Relaxed point defects in Fe3Co4Ta2Pd9 (P4/mmm)

Each is one defect in a periodic cell, named by the atoms that it adds and removes. Nearby atoms may have rearranged, and its site needn't be the most stable one. Unless it was free, the lattice is the bulk crystal's, which may come from another functional.

One Co vacancy (Co35Fe27Pd81Ta18, net moment 116.7 μB), relaxed in r2SCAN:
161
Lattice="8.437 0 0 0 8.437 0 0 0 31.4532" pbc="T T T"
Fe 5.625 2.815 0.002
Fe 2.815 5.625 0.002
Fe 5.625 5.625 0.013
Fe 8.434 5.625 0.002
Fe 5.625 8.434 0.002
Fe 0.043 0.043 0.051
Fe 2.769 0.043 0.051
Fe 0.043 2.769 0.051
Fe 2.769 2.769 0.051
Co 4.233 1.406 1.421
Co 7.016 1.406 1.421
Co 1.406 4.233 1.421
Co 4.212 4.212 1.422
Co 7.038 4.212 1.422
Co 1.406 7.016 1.421
Co 4.212 7.038 1.422
Co 7.038 7.038 1.422
Fe 0.041 0.041 2.819
Fe 2.771 0.041 2.819
Fe 0.041 2.771 2.819
Fe 2.771 2.771 2.819
Fe 5.625 -0.001 2.864
Fe 5.625 2.813 2.864
Fe -0.001 5.625 2.864
Fe 2.813 5.625 2.864
Fe 5.625 5.625 2.853
Co 4.211 1.406 4.224
Co 7.038 1.406 4.224
Co 1.406 4.211 4.224
Co 4.208 4.208 4.219
Co 7.041 4.208 4.219
Co 1.406 7.038 4.224
Co 4.208 7.041 4.219
Co 7.041 7.041 4.219
Co 1.406 1.406 4.254
Ta 5.625 0 6.008
Ta 2.815 2.815 6.017
Ta 5.625 2.813 6.008
Ta 8.434 2.815 6.017
Ta 0 5.625 6.008
Ta 2.813 5.625 6.008
Ta 5.625 5.625 5.987
Ta 2.815 8.434 6.017
Ta 8.434 8.434 6.017
Pd 1.406 1.406 7.982
Pd 4.22 1.406 7.981
Pd 7.03 1.406 7.981
Pd 1.406 4.22 7.981
Pd 4.222 4.222 7.977
Pd 7.028 4.222 7.977
Pd 1.406 7.03 7.981
Pd 4.222 7.028 7.977
Pd 7.028 7.028 7.977
Pd 2.813 2.813 9.975
Pd 5.625 2.813 9.975
Pd 8.436 2.813 9.975
Pd 2.813 5.625 9.975
Pd 5.625 5.625 9.976
Pd 8.436 5.625 9.975
Pd 2.813 8.436 9.975
Pd 5.625 8.436 9.975
Pd 8.436 8.436 9.975
Pd 1.406 1.406 11.902
Pd 4.219 1.406 11.904
Pd 7.031 1.406 11.904
Pd 1.406 4.219 11.904
Pd 4.218 4.218 11.905
Pd 7.031 4.218 11.905
Pd 1.406 7.031 11.904
Pd 4.218 7.031 11.905
Pd 7.031 7.031 11.905
Pd 0 0 13.811
Pd 2.812 0 13.811
Pd 5.625 0 13.811
Pd 0 2.812 13.811
Pd 2.812 2.812 13.811
Pd 5.625 2.812 13.811
Pd 0 5.625 13.811
Pd 2.812 5.625 13.811
Pd 5.625 5.625 13.812
Pd 1.406 1.406 15.725
Pd 4.218 1.406 15.724
Pd 7.031 1.406 15.724
Pd 1.406 4.218 15.724
Pd 4.218 4.218 15.724
Pd 7.031 4.218 15.724
Pd 1.406 7.031 15.724
Pd 4.218 7.031 15.724
Pd 7.031 7.031 15.724
Pd 0 0 17.638
Pd 2.812 0 17.638
Pd 5.625 0 17.637
Pd 0 2.812 17.638
Pd 2.812 2.812 17.638
Pd 5.625 2.812 17.637
Pd 0 5.625 17.637
Pd 2.812 5.625 17.637
Pd 5.625 5.625 17.638
Pd 1.406 1.406 19.545
Pd 4.219 1.406 19.545
Pd 7.031 1.406 19.545
Pd 1.406 4.219 19.545
Pd 4.218 4.218 19.545
Pd 7.031 4.218 19.545
Pd 1.406 7.031 19.545
Pd 4.218 7.031 19.545
Pd 7.031 7.031 19.545
Pd 0 0 21.474
Pd 2.812 0 21.474
Pd 5.625 0 21.474
Pd 0 2.812 21.474
Pd 2.812 2.812 21.474
Pd 5.625 2.812 21.474
Pd 0 5.625 21.474
Pd 2.812 5.625 21.474
Pd 5.625 5.625 21.473
Pd 1.406 1.406 23.471
Pd 4.218 1.406 23.47
Pd 7.031 1.406 23.47
Pd 1.406 4.218 23.47
Pd 4.219 4.219 23.47
Pd 7.031 4.219 23.47
Pd 1.406 7.031 23.47
Pd 4.219 7.031 23.47
Pd 7.031 7.031 23.47
Ta -0.001 -0.001 25.44
Ta 2.813 -0.001 25.44
Ta 5.625 0 25.438
Ta -0.001 2.813 25.44
Ta 2.813 2.813 25.44
Ta 5.625 2.813 25.438
Ta 0 5.625 25.438
Ta 2.813 5.625 25.438
Ta 5.625 5.625 25.441
Co 1.406 1.406 27.226
Co 4.22 1.406 27.228
Co 7.03 1.406 27.228
Co 1.406 4.22 27.228
Co 4.22 4.22 27.231
Co 7.029 4.22 27.231
Co 1.406 7.03 27.228
Co 4.22 7.029 27.231
Co 7.029 7.029 27.231
Fe 5.625 0.002 28.606
Fe 2.814 2.814 28.602
Fe 5.625 2.81 28.606
Fe 8.436 2.814 28.602
Fe 0.002 5.625 28.606
Fe 2.81 5.625 28.606
Fe 5.625 5.625 28.616
Fe 2.814 8.436 28.602
Fe 8.436 8.436 28.602
Co 1.406 1.406 30.025
Co 4.211 1.406 30.048
Co 7.038 1.406 30.048
Co 1.406 4.211 30.048
Co 1.406 7.038 30.048
Co 4.211 4.211 30.051
Co 7.038 4.211 30.051
Co 4.211 7.038 30.051
Co 7.038 7.038 30.051
